Relaxed crystal structures

ZnGeSb2 (I-42d), relaxed in PBEsol:
{"group": "I-42d", "cell": {"a": 6.09, "c": 12.109}, "sites": [["Zn", "4a", 0, 0, 0], ["Ge", "4b", 0, 0, 0.5], ["Sb", "8d", 0.2443, 0.25, 0.125]]}

ZnSiBi2 (I-42d), relaxed in r2SCAN+rVV10:
{"group": "I-42d", "cell": {"a": 6.259, "c": 12.308}, "sites": [["Zn", "4a", 0, 0, 0], ["Si", "4b", 0, 0, 0.5], ["Bi", "8d", 0.251, 0.25, 0.125]]}

ZnSiBi2 (P-4m2), relaxed in r2SCAN+rVV10:
{"group": "P-4m2", "cell": {"a": 4.402, "c": 6.217}, "sites": [["Zn", "1a", 0, 0, 0], ["Si", "1c", 0.5, 0.5, 0.5], ["Bi", "2g", 0, 0.5, 0.2422]]}
